Relaxed structures from a DFT study of the aqueous equilibrium [Ru(C2H7NO)(H2O)4]³⁺ ⇌ [Ru(C2H6NO)(H2O)4]²⁺ + H⁺; ligand, in any protonation state: ethanolamine

They can include metastable forms and fragments. Learned potentials proposed many of the starting structures.

A dissolved species (2 C, 17 H, 1 N, 6 O and 1 Ru atoms, charge +3, doublet), relaxed in B3LYP-D4 in a continuum of water:
27
pbc="F F F"
Ru 0.668 -0.424 -0.669
N -0.397 1.369 -0.471
C -0.78 1.918 0.862
C -1.946 1.203 1.515
O -1.601 -0.159 1.842
H 0.177 2.079 -0.94
H -1.244 1.296 -1.049
H 0.108 1.908 1.509
H -1.081 2.967 0.722
H -2.207 1.745 2.436
H -2.822 1.203 0.845
O -1.101 -1.42 -0.459
O 2.426 0.601 -0.886
O 1.756 -2.225 -0.991
O 0.388 -0.322 -2.692
O 0.972 -0.561 1.341
H -2.202 -0.503 2.522
H -1.545 -1.179 0.399
H -1.056 -2.391 -0.518
H 3.233 0.074 -1.03
H 2.639 1.284 -0.224
H 2.52 -2.348 -0.4
H 1.229 -3.039 -0.912
H -0.518 -0.194 -3.028
H 0.798 -1.03 -3.221
H 0.124 -0.506 1.858
H 1.464 -1.347 1.638

A dissolved species (2 C, 15 H, 1 N, 5 O and 1 Ru atoms, charge +3, doublet), relaxed in B3LYP-D4 in a continuum of water:
24
pbc="F F F"
Ru 0.243 0.619 0.064
N -0.757 -0.798 1.201
C -1.371 -1.809 0.295
C -0.397 -2.115 -0.817
O 0 -0.814 -1.36
H -0.097 -1.251 1.844
H -1.481 -0.375 1.793
H -2.296 -1.376 -0.111
H -1.62 -2.725 0.849
H 0.508 -2.621 -0.448
H -0.859 -2.699 -1.622
O -1.533 1.469 -0.441
O 1.218 2.003 -1.228
O 2.035 -0.177 0.594
O 0.46 2 1.572
H 0.699 -0.897 -2.035
H -1.489 2.283 -0.975
H -2.247 0.913 -0.805
H 1.784 1.59 -1.905
H 1.774 2.672 -0.79
H 2.18 -1.137 0.506
H 2.835 0.279 0.273
H 0.668 2.916 1.311
H -0.254 2.05 2.233

A dissolved species (2 C, 17 H, 1 N, 6 O and 1 Ru atoms, charge +3, doublet), relaxed in B3LYP-D4 in a continuum of water:
27
pbc="F F F"
Ru 0.628 -0.463 -0.67
N -0.414 1.344 -0.463
C -0.781 1.898 0.872
C -1.952 1.197 1.532
O -1.621 -0.169 1.855
H 0.164 2.047 -0.936
H -1.266 1.28 -1.035
H 0.11 1.877 1.514
H -1.071 2.951 0.733
H -2.201 1.741 2.455
H -2.832 1.206 0.867
O -1.138 -1.453 -0.444
O 2.386 0.55 -0.888
O 1.704 -2.274 -1
O 0.32 -0.419 -2.693
O 0.936 -0.607 1.34
H -2.215 -0.505 2.545
H -1.584 -1.202 0.41
H -1.103 -2.425 -0.497
H 3.195 0.024 -1.027
H 2.599 1.253 -0.247
H 2.461 -2.405 -0.401
H 1.169 -3.084 -0.925
H 1.021 -0.807 -3.248
H 0.011 0.391 -3.137
H 0.09 -0.521 1.857
H 1.383 -1.424 1.626

A dissolved species (2 C, 17 H, 1 N, 6 O and 1 Ru atoms, charge +3, doublet), relaxed in B3LYP-D4 in a continuum of water:
27
pbc="F F F"
Ru 0.877 -0.491 0.224
N -0.021 1.378 0.426
C -1.491 1.55 0.609
C -2.287 1.379 -0.668
O -2.175 0.032 -1.167
H 0.445 1.786 1.245
H 0.286 1.96 -0.364
H -1.827 0.855 1.39
H -1.667 2.575 0.97
H -3.341 1.603 -0.448
H -1.93 2.082 -1.44
O -0.901 -1.46 0.721
O 2.658 0.486 -0.226
O 1.891 -2.321 0.05
O 0.329 -0.545 -1.719
O 1.375 -0.438 2.2
H -2.899 -0.153 -1.787
H -1.629 -1.202 0.104
H -0.844 -2.431 0.697
H 3.448 -0.083 -0.206
H 2.674 0.94 -1.088
H 1.365 -3.136 0.121
H 2.462 -2.422 -0.732
H 0.88 -0.102 -2.388
H -0.633 -0.306 -1.84
H 0.712 -0.744 2.845
H 2.243 -0.791 2.469

A dissolved species (2 C, 17 H, 1 N, 6 O and 1 Ru atoms, charge +3, doublet), relaxed in B3LYP-D4 in a continuum of water:
27
pbc="F F F"
Ru 0.439 -0.86 0.774
N -0.76 0.694 -2.449
C -1.21 1.817 -1.58
C -0.329 2.01 -0.364
O -0.49 0.96 0.62
H -0.681 -0.212 -1.906
H 0.162 0.887 -2.861
H -1.194 2.739 -2.178
H -2.247 1.613 -1.28
H 0.736 2.032 -0.623
H -0.597 2.956 0.126
O 2.093 -0.294 -0.391
O -1.138 -1.561 1.967
O 1.426 -0.148 2.501
O -0.401 -1.497 -0.843
O 1.4 -2.645 1.101
H 1.913 -0.25 -1.346
H -1.215 -2 -0.672
H 1.989 0.639 2.401
H -2.011 -1.539 1.536
H 1.97 -2.962 0.378
H -1.415 0.549 -3.228
H -1.385 0.976 1.007
H 2.481 0.566 -0.155
H 0.882 -0.002 3.295
H -1.248 -1.075 2.804
H 0.833 -3.391 1.366

A dissolved species (2 C, 17 H, 1 N, 6 O and 1 Ru atoms, charge +3, doublet), relaxed in B3LYP-D4 in a continuum of water:
27
pbc="F F F"
Ru 0.857 -0.316 -1.063
N -2.37 0.593 0.948
C -1.559 0.327 2.172
C -0.077 0.51 1.924
O 0.439 -0.466 1
H -3.368 0.412 1.118
H -2.284 1.573 0.643
H -1.78 -0.699 2.496
H -1.89 1.025 2.952
H 0.459 0.41 2.878
H 0.145 1.493 1.491
O 1.247 -0.309 -2.931
O 1.255 -2.377 -1.061
O -1.145 -0.758 -1.414
O 0.433 1.738 -1.189
O 2.808 0.143 -0.581
H -2.072 -0.001 0.151
H 0.416 -1.361 1.378
H 1.192 0.594 -3.29
H 1.7 -2.71 -0.262
H 1.812 -2.656 -1.809
H -1.328 -1.705 -1.556
H -1.536 -0.287 -2.173
H 0.933 2.293 -0.564
H -0.502 1.97 -1.052
H 2.966 1.039 -0.234
H 3.249 -0.475 0.03

A dissolved species (2 C, 15 H, 1 N, 5 O and 1 Ru atoms, charge +3, doublet), relaxed in B3LYP-D4 in a continuum of water:
24
pbc="F F F"
Ru -0.322 0.181 -0.578
N 0.938 1.048 0.825
C 0.96 0.205 2.054
C 0.968 -1.248 1.644
O -0.134 -1.389 0.691
H 1.884 1.129 0.433
H 0.65 2.003 1.063
H 0.055 0.436 2.634
H 1.844 0.435 2.666
H 1.9 -1.531 1.132
H 0.779 -1.918 2.491
O -1.652 -0.757 -1.969
O -1.947 0.846 0.447
O -0.447 1.814 -1.813
O 1.287 -0.452 -1.648
H -2.107 -1.545 -1.624
H -1.205 1.845 -2.424
H -2.823 0.623 0.081
H 1.121 -0.984 -2.448
H -0.199 -2.292 0.328
H 2.051 -0.844 -1.186
H -1.242 -1.037 -2.806
H -1.991 0.734 1.414
H -0.367 2.697 -1.408

A dissolved species (2 C, 17 H, 1 N, 6 O and 1 Ru atoms, charge +3, doublet), relaxed in B3LYP-D4 in a continuum of water:
27
pbc="F F F"
Ru 0.723 -0.07 -0.716
N -0.979 1.076 -0.274
C -1.398 1.346 1.131
C -2.079 0.174 1.807
O -1.17 -0.936 1.963
H -0.828 1.983 -0.73
H -1.774 0.661 -0.778
H -0.517 1.679 1.697
H -2.121 2.176 1.116
H -2.425 0.504 2.797
H -2.952 -0.156 1.219
O 2.432 -1.209 -1.283
O 0.22 0.022 -2.69
O 1.275 -0.187 1.241
O -0.427 -1.739 -0.471
O 1.912 1.584 -0.919
H 2.597 1.554 -1.611
H 0.027 -2.589 -0.606
H 0.548 -0.524 1.829
H 2.303 -2.173 -1.27
H 0.83 -0.415 -3.313
H -1.495 -1.539 2.65
H 2.083 -0.701 1.42
H 1.521 2.476 -0.935
H -0.844 -1.751 0.434
H -0.689 -0.203 -2.963
H 3.225 -1.042 -0.744

A dissolved species (2 C, 17 H, 1 N, 6 O and 1 Ru atoms, charge +3, doublet), relaxed in B3LYP-D4 in a continuum of water:
27
pbc="F F F"
Ru 0.679 -0.134 -0.756
N -0.998 1.05 -0.323
C -1.407 1.357 1.077
C -2.091 0.204 1.786
O -1.184 -0.903 1.967
H -0.829 1.946 -0.795
H -1.803 0.643 -0.816
H -0.522 1.698 1.631
H -2.126 2.19 1.047
H -2.433 0.561 2.768
H -2.966 -0.138 1.208
O 2.369 -1.307 -1.324
O 0.16 -0.144 -2.735
O 1.245 -0.208 1.203
O -0.464 -1.794 -0.462
O 1.814 1.536 -1.033
H 1.758 2.256 -0.378
H -0.027 -2.654 -0.593
H 0.501 -0.507 1.795
H 2.279 -2.26 -1.151
H -0.442 0.531 -3.097
H -1.499 -1.479 2.682
H 2.016 -0.777 1.377
H 2.755 1.412 -1.253
H -0.883 -1.789 0.44
H 0.894 -0.249 -3.367
H 3.203 -1.042 -0.898

A dissolved species with 12 outer waters (2 C, 39 H, 1 N, 17 O and 1 Ru atoms, charge +3, doublet), relaxed in B3LYP-D4 in a continuum of water:
60
pbc="F F F"
Ru -0.46 -0.052 -0.197
N -1.701 -1.63 0.355
C -1.921 -2.5 -0.829
C -0.623 -2.617 -1.596
O -0.133 -1.265 -1.802
H -1.274 -2.161 1.124
H -2.603 -1.284 0.701
H -2.69 -2.028 -1.455
H -2.276 -3.495 -0.525
H 0.134 -3.179 -1.026
H -0.773 -3.092 -2.575
O -2.062 0.794 -1.135
O 0.795 1.593 -0.839
O 1.101 -0.946 0.741
O -0.864 1.06 1.445
H 0.787 -1.287 -2.236
H -1.92 1.74 -1.421
H -2.917 0.704 -0.616
H 1.678 1.313 -1.226
H 1.042 2.119 -0.042
H 0.866 -1.516 1.534
H 1.919 -0.406 0.934
H -0.105 1.601 1.776
H -1.341 0.566 2.2
O 4.573 2.445 -3.34
H 5.406 2.776 -2.969
H 4.075 3.247 -3.569
O 2.201 -1.416 -2.897
H 2.613 -2.275 -2.711
H 2.158 -1.338 -3.889
O -2.212 -0.264 3.158
H -3 0.282 3.36
H -1.745 -0.483 3.991
O 1.407 2.455 1.692
H 1.656 3.306 2.084
H 2.214 1.891 1.678
O -4.451 1.344 2.901
H -5.31 1.168 3.317
H -4.32 2.301 2.991
O 2.078 -1.168 -5.577
H 2.528 -0.368 -5.892
H 1.168 -1.082 -5.904
O -4.156 0.25 0.352
H -4.29 0.695 1.221
H -5.024 0.244 -0.077
O 0.226 -2.482 2.668
H 0.04 -2.062 3.541
H 0.761 -3.267 2.861
O -0.452 -1.224 5.059
H 0.2 -0.626 5.458
H -0.738 -1.804 5.782
O 3.265 0.557 1.053
H 3.441 0.66 0.084
H 4.063 0.174 1.446
O -1.195 3.14 -1.995
H -0.326 2.795 -1.691
H -1.361 3.925 -1.45
O 3.181 0.8 -1.641
H 3.69 1.39 -2.247
H 2.974 -0.024 -2.141

A dissolved species with 12 outer waters (2 C, 41 H, 1 N, 18 O and 1 Ru atoms, charge +3, doublet), relaxed in B3LYP-D4 in a continuum of water:
63
pbc="F F F"
Ru 0.159 0.483 -1.016
N -0.493 2.481 -0.914
C -0.852 3.151 0.366
C -2.16 2.675 0.969
O -2.08 1.311 1.406
H 0.253 3.035 -1.347
H -1.289 2.572 -1.557
H -0.023 3.024 1.071
H -0.959 4.229 0.167
H -2.389 3.322 1.83
H -2.976 2.777 0.233
O -1.812 -0.119 -0.813
O 2.058 1.108 -1.255
O 0.775 -1.553 -1.259
O -0.118 0.587 -3.034
O 0.367 0.392 1.027
H -2.736 1.143 2.133
H -2.187 0.236 0.035
H -1.927 -1.11 -0.853
H 2.812 0.436 -1.264
H 2.367 1.936 -0.768
H 1.519 -1.906 -0.698
H 0.004 -2.157 -1.133
H -1.053 0.851 -3.273
H 0.095 -0.271 -3.522
H -0.491 0.657 1.455
H 0.717 -0.448 1.482
O -2.673 1.253 -3.203
H -3.255 0.864 -3.874
H -2.824 0.734 -2.391
O 1.37 -1.592 2.343
H 0.695 -2.153 2.799
H 1.914 -1.143 3.04
O 4.066 -0.558 -1.182
H 4.293 -0.927 -2.049
H 3.725 -1.319 -0.655
O 2.765 -2.48 0.262
H 2.924 -3.435 0.249
H 2.329 -2.268 1.131
O 2.801 3.249 0.048
H 2.684 2.952 0.982
H 3.744 3.451 -0.046
O 0.502 -1.741 -4.073
H -0.352 -2.229 -4.104
H 0.868 -1.969 -3.196
O 2.971 -0.116 3.967
H 2.711 -0.012 4.895
H 2.747 0.742 3.537
O -3.847 0.919 3.382
H -3.44 0.621 4.211
H -4.518 0.247 3.182
O -1.979 -3.042 -3.886
H -2.727 -2.553 -4.266
H -2.046 -3.936 -4.26
O 2.15 2.085 2.453
H 1.49 1.55 1.96
H 1.624 2.693 2.996
O -1.668 -2.721 -1.189
H -2.048 -3.428 -0.647
H -1.87 -2.937 -2.133
O -0.537 -3.132 3.545
H -1.353 -2.634 3.713
H -0.818 -3.878 2.992

A dissolved species (2 C, 14 H, 1 N, 5 O and 1 Ru atoms, charge +2, doublet), relaxed in B3LYP-D4 in a continuum of water:
23
pbc="F F F"
Ru -0.394 0.336 -0.244
N 0.317 -1.366 0.712
C 1.663 -1.02 1.256
C 2.332 -0.106 0.242
O 1.421 0.926 -0.127
H 0.395 -2.146 0.05
H -0.295 -1.7 1.464
H 1.51 -0.488 2.205
H 2.253 -1.929 1.447
H 3.243 0.348 0.664
H 2.622 -0.681 -0.659
O -2.432 -0.286 -0.357
O -0.992 2.136 -1.272
O -0.028 -0.528 -2.092
O -0.85 1.226 1.578
H -1.052 0.637 2.326
H -0.505 -0.118 -2.835
H -2.603 -1.232 -0.498
H -0.244 2.732 -1.448
H -1.641 2.675 -0.788
H -3.003 0.192 -0.982
H -0.146 -1.49 -2.185
H -1.57 1.881 1.543

A dissolved species (2 C, 16 H, 1 N, 6 O and 1 Ru atoms, charge +2, doublet), relaxed in B3LYP-D4 in a continuum of water:
26
pbc="F F F"
Ru 0.104 1.147 0.322
N 1.187 -0.27 -0.778
C 0.982 -1.736 -0.603
C -0.298 -2.269 -1.218
O -1.462 -1.78 -0.526
H 1.061 -0.04 -1.771
H 2.174 -0.073 -0.584
H 1.815 -2.254 -1.102
H 1.036 -1.971 0.468
H -0.359 -1.981 -2.281
H -0.271 -3.367 -1.154
O -0.991 2.577 1.444
O 1.716 1.48 1.642
O 0.846 2.52 -0.796
O -1.51 0.876 -1
O -0.726 -0.323 1.605
H 0.41 2.539 -1.665
H 2.091 0.678 2.044
H -0.148 -0.715 2.281
H -1.958 2.467 1.434
H -2.294 1.402 -0.768
H -0.736 2.65 2.38
H -2.221 -2.354 -0.715
H -1.126 -1.062 1.086
H -1.786 -0.074 -0.958
H 2.465 1.933 1.215

A dissolved species (2 C, 14 H, 1 N, 5 O and 1 Ru atoms, charge +2, doublet), relaxed in B3LYP-D4 in a continuum of water:
23
pbc="F F F"
Ru 0.302 -0.35 0.338
N -1.275 0.232 -0.882
C -1.169 1.712 -1.038
C 0.311 2.046 -1.121
O 0.999 1.385 -0.061
H -2.197 -0.022 -0.512
H -1.21 -0.222 -1.8
H -1.721 2.052 -1.927
H -1.614 2.172 -0.145
H 0.474 3.133 -1.037
H 0.725 1.712 -2.092
O -0.434 -2.3 0.792
O 1.978 -0.793 1.622
O 1.288 -1.156 -1.298
O -0.671 0.375 2.024
H -0.24 -2.647 1.679
H 2.703 -0.151 1.531
H 2.001 -1.782 -1.079
H -0.371 -0.017 2.862
H 2.386 -1.663 1.476
H -1.376 -2.474 0.628
H 0.754 -1.581 -1.992
H -1.643 0.337 2.033

A dissolved species (2 C, 14 H, 1 N, 5 O and 1 Ru atoms, charge +2, doublet), relaxed in B3LYP-D4 in a continuum of water:
23
pbc="F F F"
Ru 0.083 -0.382 -0.407
N 0.526 0.664 1.333
C -0.78 1.077 1.927
C -1.704 1.429 0.773
O -1.655 0.386 -0.198
H 1.07 0.124 2.013
H 1.091 1.493 1.119
H -1.176 0.216 2.484
H -0.645 1.919 2.621
H -2.743 1.548 1.124
H -1.389 2.382 0.307
O -0.546 -1.443 -2.174
O 0.703 1.239 -1.54
O -0.478 -2.061 0.682
O 2.002 -1.281 -0.651
H -1.341 -1.061 -2.583
H 2.199 -1.673 -1.519
H -0.448 -2.892 0.176
H 1.483 1.734 -1.232
H 0.855 1.046 -2.482
H 0.118 -1.481 -2.884
H -0.008 -2.23 1.517
H 2.78 -0.752 -0.405

A dissolved species (2 C, 16 H, 1 N, 6 O and 1 Ru atoms, charge +2, doublet), relaxed in B3LYP-D4 in a continuum of water:
26
pbc="F F F"
Ru 0.519 -0.196 -0.976
N -0.482 1.428 2.114
C -0.918 0.059 2.517
C -1.299 -0.798 1.317
O -0.185 -1.17 0.54
H -0.162 1.97 2.926
H -1.257 1.954 1.69
H -1.775 0.165 3.197
H -0.084 -0.4 3.065
H -1.766 -1.716 1.715
H -2.072 -0.279 0.72
O -0.346 -1.619 -2.323
O 1.332 1.218 0.118
O 1.373 0.667 -2.745
O 2.206 -1.428 -0.678
O -1.101 1.117 -1.337
H 0.306 1.397 1.396
H 2.459 -1.966 -1.448
H -1.989 0.74 -1.218
H 1.118 1.588 -2.923
H -1.318 -1.645 -2.338
H 2.212 0.947 0.426
H 2.343 0.641 -2.804
H -1.085 1.926 -0.798
H 2.031 -2.063 0.04
H -0.058 -2.538 -2.192

A dissolved species (2 C, 16 H, 1 N, 6 O and 1 Ru atoms, charge +2, doublet), relaxed in B3LYP-D4 in a continuum of water:
26
pbc="F F F"
Ru 0.709 -0.379 0.748
N -0.223 1.462 0.372
C -0.785 1.813 -0.961
C -2.104 1.137 -1.28
O -1.94 -0.287 -1.429
H -0.958 1.578 1.08
H 0.475 2.174 0.607
H -0.968 2.898 -0.985
H -0.031 1.585 -1.727
H -2.486 1.56 -2.221
H -2.839 1.337 -0.481
O 0.682 0.16 2.596
O -1.161 -1.251 0.916
O 2.585 0.471 0.457
O 1.625 -2.272 1.202
O 0.706 -0.949 -1.307
H -1.672 -1.064 0.08
H 1.547 -2.534 2.136
H -0.194 -0.875 -1.7
H 3.333 -0.151 0.438
H 1.27 -0.398 3.131
H -2.704 -0.657 -1.898
H 2.682 1.041 -0.326
H 1.02 -1.852 -1.481
H 2.573 -2.334 0.995
H -1.145 -2.215 1.038

A dissolved species (2 C, 14 H, 1 N, 5 O and 1 Ru atoms, charge +2, doublet), relaxed in B3LYP-D4 in a continuum of water:
23
pbc="F F F"
Ru 0.43 -0.169 0.34
N -1.372 -0.328 -0.68
C -1.405 0.792 -1.667
C -0.756 1.993 -1
O 0.479 1.589 -0.412
H -1.498 -1.226 -1.158
H -2.162 -0.245 -0.031
H -0.817 0.479 -2.541
H -2.436 1.002 -1.987
H -1.421 2.4 -0.214
H -0.564 2.794 -1.732
O 0.403 -2.114 1.214
O 2.338 0.126 1.301
O -0.572 0.539 2.012
O 1.474 -0.94 -1.281
H -0.21 -2.769 0.84
H 1.259 -2.565 1.316
H 2.376 -0.163 2.228
H 2.613 1.059 1.311
H -0.055 0.518 2.836
H -1.44 0.15 2.222
H 1.01 -1.566 -1.864
H 2.325 -1.354 -1.052

A dissolved species (2 C, 16 H, 1 N, 6 O and 1 Ru atoms, charge +2, doublet), relaxed in B3LYP-D4 in a continuum of water:
26
pbc="F F F"
Ru 0.782 -0.354 0.73
N -0.216 1.468 0.436
C -0.826 1.841 -0.869
C -2.133 1.135 -1.171
O -1.932 -0.278 -1.368
H -0.931 1.544 1.169
H 0.469 2.193 0.672
H -1.042 2.921 -0.855
H -0.088 1.658 -1.663
H -2.554 1.573 -2.088
H -2.851 1.289 -0.347
O 0.799 0.141 2.591
O -1.055 -1.287 0.935
O 2.629 0.536 0.401
O 1.87 -2.169 1.124
O 0.72 -0.875 -1.338
H -1.606 -1.093 0.128
H 1.674 -2.894 0.506
H -0.199 -0.808 -1.69
H 3.359 -0.091 0.253
H 1.397 -0.429 3.104
H -2.698 -0.657 -1.827
H 2.68 1.194 -0.315
H 1.042 -1.767 -1.552
H 1.715 -2.538 2.011
H -1.003 -2.254 1.024

A dissolved species (2 C, 16 H, 1 N, 6 O and 1 Ru atoms, charge +2, doublet), relaxed in B3LYP-D4 in a continuum of water:
26
pbc="F F F"
Ru 0.543 0.946 0.37
N -0.488 0.297 -1.336
C -1.525 -0.771 -1.26
C -0.961 -2.175 -1.177
O -0.253 -2.379 0.06
H -0.937 1.133 -1.723
H 0.207 0.025 -2.042
H -2.135 -0.723 -2.175
H -2.182 -0.557 -0.406
H -0.278 -2.364 -2.023
H -1.8 -2.884 -1.24
O 1.615 2.108 -0.721
O -0.845 2.46 0.744
O 1.591 1.717 2.087
O 1.826 -0.669 0.057
O -0.486 -0.302 1.755
H -0.139 -3.329 0.218
H 1.892 1.698 -1.558
H -1.142 2.969 -0.03
H -0.535 3.115 1.395
H 1.717 1.07 2.802
H 2.482 2.042 1.87
H 2.519 -0.762 0.733
H 1.286 -1.502 0.079
H -1.314 0.036 2.135
H -0.659 -1.199 1.384

A dissolved species with 12 outer waters (2 C, 38 H, 1 N, 17 O and 1 Ru atoms, charge +2, doublet), relaxed in B3LYP-D4 in a continuum of water:
59
pbc="F F F"
Ru 0.637 0.444 -0.785
N -0.879 1.176 -2.017
C -0.771 2.66 -2.015
C 0.71 3 -2.011
O 1.351 2.242 -0.988
H -1.832 0.89 -1.768
H -0.734 0.828 -2.97
H -1.291 3.094 -2.882
H -1.247 3.029 -1.095
H 0.866 4.075 -1.821
H 1.159 2.757 -2.992
O -0.075 -1.524 -0.533
O 2.263 -0.259 0.434
O 1.607 -0.179 -2.502
O -0.391 1.019 0.906
H -0.159 -1.806 0.421
H 2.639 0.356 1.114
H 2.425 -0.706 -2.303
H -0.024 0.684 1.773
H 2.997 -0.625 -0.102
H -0.912 -1.755 -1.025
H 1.017 -0.732 -3.095
H -1.374 0.846 0.922
O 3.645 -1.601 -1.519
H 4.516 -1.813 -1.886
H 3.14 -2.451 -1.441
O 0.649 0.1 3.172
H 1.536 0.522 3.117
H 0.222 0.416 4.005
O -0.211 -2.196 2.042
H 0.201 -1.44 2.532
H 0.276 -2.993 2.3
O -2.145 -2.003 -2.101
H -2.611 -2.851 -2.055
H -2.824 -1.296 -1.931
O -2.935 -1.967 2.167
H -3.248 -2.036 3.081
H -1.961 -2.127 2.21
O 1.797 -3.546 -1.189
H 1.104 -2.868 -1.023
H 1.523 -3.992 -2.004
O -0.149 -1.505 -3.97
H -0.893 -1.744 -3.368
H 0.136 -2.337 -4.375
O 2.064 3.581 1.177
H 1.257 3.93 1.584
H 1.758 3.097 0.356
O -2.999 0.475 1.062
H -3.487 1.101 1.619
H -3.038 -0.404 1.532
O 2.953 1.393 2.431
H 2.685 2.278 2.057
H 3.854 1.492 2.774
O -3.711 0.097 -1.519
H -4.662 0.138 -1.701
H -3.603 0.252 -0.548
O -0.56 0.952 5.476
H -1.002 0.228 5.947
H -1.26 1.606 5.324
